Relaxed structures: HfRuI6

Biaxial strain was applied to HfRuI6 in the (0001) plane. Positive strain is tensile. The atoms and the rest of the lattice relaxed, so that the only stress is the imposed one.

HfRuI6 (P-31m), relaxed in HSE06+D3 (VASP):
{"group": "P-31m", "cell": {"a": 7.359, "c": 6.471}, "sites": [["Hf", "1a", 0, 0, 0], ["I", "6k", 0, 0.3044, 0.2632], ["Ru", "1b", 0, 0, 0.5]]}

HfRuI6 (P-31m), relaxed in rVV10 (our DFT code):
{"group": "P-31m", "cell": {"a": 7.12, "c": 6.513}, "sites": [["Hf", "1a", 0, 0, 0], ["I", "6k", 0, 0.3229, 0.2619], ["Ru", "1b", 0, 0, 0.5]]}

HfRuI6 (P-31m), relaxed in r2SCAN+D3(BJ) (our DFT code):
{"group": "P-31m", "cell": {"a": 7.183, "c": 6.474}, "sites": [["Hf", "1a", 0, 0, 0], ["I", "6k", 0, 0.3143, 0.2627], ["Ru", "1b", 0, 0, 0.5]]}

HfRuI6 (P-31m), relaxed in LDA (SIESTA):
{"group": "P-31m", "cell": {"a": 6.951, "c": 6.333}, "sites": [["Hf", "1a", 0, 0, 0], ["I", "6k", 0, 0.3233, 0.2629], ["Ru", "1b", 0, 0, 0.5]]}

HfRuI6 (P-31m), -1.5% biaxial strain in the (0001) plane, relaxed in HSE06+D3 (VASP):
{"group": "P-31m", "cell": {"a": 7.247, "c": 6.488}, "sites": [["Hf", "1a", 0, 0, 0], ["I", "6k", 0, 0.3084, 0.2631], ["Ru", "1b", 0, 0, 0.5]]}

HfRuI6 (P-31m), -1.5% biaxial strain in the (0001) plane, relaxed in rVV10 (our DFT code):
{"group": "P-31m", "cell": {"a": 7.013, "c": 6.559}, "sites": [["Hf", "1a", 0, 0, 0], ["I", "6k", 0, 0.326, 0.2617], ["Ru", "1b", 0, 0, 0.5]]}

HfRuI6 (P-31m), -1.5% biaxial strain in the (0001) plane, relaxed in r2SCAN+D3(BJ) (our DFT code):
{"group": "P-31m", "cell": {"a": 7.075, "c": 6.501}, "sites": [["Hf", "1a", 0, 0, 0], ["I", "6k", 0, 0.3179, 0.2626], ["Ru", "1b", 0, 0, 0.5]]}

HfRuI6 (P-31m), -1.5% biaxial strain in the (0001) plane, relaxed in LDA (SIESTA):
{"group": "P-31m", "cell": {"a": 6.846, "c": 6.372}, "sites": [["Hf", "1a", 0, 0, 0], ["I", "6k", 0, 0.3267, 0.2627], ["Ru", "1b", 0, 0, 0.5]]}

HfRuI6 (P-31m), -0.75% biaxial strain in the (0001) plane, relaxed in HSE06+D3 (VASP):
{"group": "P-31m", "cell": {"a": 7.302, "c": 6.479}, "sites": [["Hf", "1a", 0, 0, 0], ["I", "6k", 0, 0.3064, 0.2632], ["Ru", "1b", 0, 0, 0.5]]}

HfRuI6 (P-31m), -0.75% biaxial strain in the (0001) plane, relaxed in rVV10 (our DFT code):
{"group": "P-31m", "cell": {"a": 7.066, "c": 6.535}, "sites": [["Hf", "1a", 0, 0, 0], ["I", "6k", 0, 0.3245, 0.2618], ["Ru", "1b", 0, 0, 0.5]]}

HfRuI6 (P-31m), -0.75% biaxial strain in the (0001) plane, relaxed in r2SCAN+D3(BJ) (our DFT code):
{"group": "P-31m", "cell": {"a": 7.129, "c": 6.487}, "sites": [["Hf", "1a", 0, 0, 0], ["I", "6k", 0, 0.3161, 0.2626], ["Ru", "1b", 0, 0, 0.5]]}

HfRuI6 (P-31m), -0.75% biaxial strain in the (0001) plane, relaxed in LDA (SIESTA):
{"group": "P-31m", "cell": {"a": 6.898, "c": 6.353}, "sites": [["Hf", "1a", 0, 0, 0], ["I", "6k", 0, 0.325, 0.2628], ["Ru", "1b", 0, 0, 0.5]]}

HfRuI6 (P-31m), +0.75% biaxial strain in the (0001) plane, relaxed in HSE06+D3 (VASP):
{"group": "P-31m", "cell": {"a": 7.412, "c": 6.464}, "sites": [["Hf", "1a", 0, 0, 0], ["I", "6k", 0, 0.3025, 0.2633], ["Ru", "1b", 0, 0, 0.5]]}

HfRuI6 (P-31m), +0.75% biaxial strain in the (0001) plane, relaxed in rVV10 (our DFT code):
{"group": "P-31m", "cell": {"a": 7.173, "c": 6.491}, "sites": [["Hf", "1a", 0, 0, 0], ["I", "6k", 0, 0.3214, 0.262], ["Ru", "1b", 0, 0, 0.5]]}

HfRuI6 (P-31m), +0.75% biaxial strain in the (0001) plane, relaxed in r2SCAN+D3(BJ) (our DFT code):
{"group": "P-31m", "cell": {"a": 7.236, "c": 6.461}, "sites": [["Hf", "1a", 0, 0, 0], ["I", "6k", 0, 0.3125, 0.2628], ["Ru", "1b", 0, 0, 0.5]]}

HfRuI6 (P-31m), +0.75% biaxial strain in the (0001) plane, relaxed in LDA (SIESTA):
{"group": "P-31m", "cell": {"a": 7.003, "c": 6.315}, "sites": [["Hf", "1a", 0, 0, 0], ["I", "6k", 0, 0.3216, 0.263], ["Ru", "1b", 0, 0, 0.5]]}

HfRuI6 (P-31m), +1.5% biaxial strain in the (0001) plane, relaxed in HSE06+D3 (VASP):
{"group": "P-31m", "cell": {"a": 7.468, "c": 6.458}, "sites": [["Hf", "1a", 0, 0, 0], ["I", "6k", 0, 0.3005, 0.2633], ["Ru", "1b", 0, 0, 0.5]]}

HfRuI6 (P-31m), +1.5% biaxial strain in the (0001) plane, relaxed in rVV10 (our DFT code):
{"group": "P-31m", "cell": {"a": 7.226, "c": 6.471}, "sites": [["Hf", "1a", 0, 0, 0], ["I", "6k", 0, 0.3198, 0.262], ["Ru", "1b", 0, 0, 0.5]]}

HfRuI6 (P-31m), +1.5% biaxial strain in the (0001) plane, relaxed in r2SCAN+D3(BJ) (our DFT code):
{"group": "P-31m", "cell": {"a": 7.29, "c": 6.45}, "sites": [["Hf", "1a", 0, 0, 0], ["I", "6k", 0, 0.3106, 0.2628], ["Ru", "1b", 0, 0, 0.5]]}

HfRuI6 (P-31m), +1.5% biaxial strain in the (0001) plane, relaxed in LDA (SIESTA):
{"group": "P-31m", "cell": {"a": 7.055, "c": 6.297}, "sites": [["Hf", "1a", 0, 0, 0], ["I", "6k", 0, 0.3198, 0.2631], ["Ru", "1b", 0, 0, 0.5]]}

HfRuI6 (P-31m), +1.5% biaxial strain in the (0001) plane, other dimensions held, relaxed in HSE06+D3 (VASP):
{"group": "P-31m", "cell": {"a": 7.468, "c": 6.471}, "sites": [["Hf", "1a", 0, 0, 0], ["I", "6k", 0, 0.3002, 0.2633], ["Ru", "1b", 0, 0, 0.5]]}

HfRuI6 (P-31m), +1.5% biaxial strain in the (0001) plane, other dimensions held, relaxed in rVV10 (our DFT code):
{"group": "P-31m", "cell": {"a": 7.226, "c": 6.513}, "sites": [["Hf", "1a", 0, 0, 0], ["I", "6k", 0, 0.3189, 0.262], ["Ru", "1b", 0, 0, 0.5]]}

HfRuI6 (P-31m), +1.5% biaxial strain in the (0001) plane, other dimensions held, relaxed in r2SCAN+D3(BJ) (our DFT code):
{"group": "P-31m", "cell": {"a": 7.29, "c": 6.473}, "sites": [["Hf", "1a", 0, 0, 0], ["I", "6k", 0, 0.3101, 0.2628], ["Ru", "1b", 0, 0, 0.5]]}

HfRuI6 (P-31m), +1.5% biaxial strain in the (0001) plane, other dimensions held, relaxed in LDA (SIESTA):
{"group": "P-31m", "cell": {"a": 7.055, "c": 6.333}, "sites": [["Hf", "1a", 0, 0, 0], ["I", "6k", 0, 0.319, 0.2631], ["Ru", "1b", 0, 0, 0.5]]}
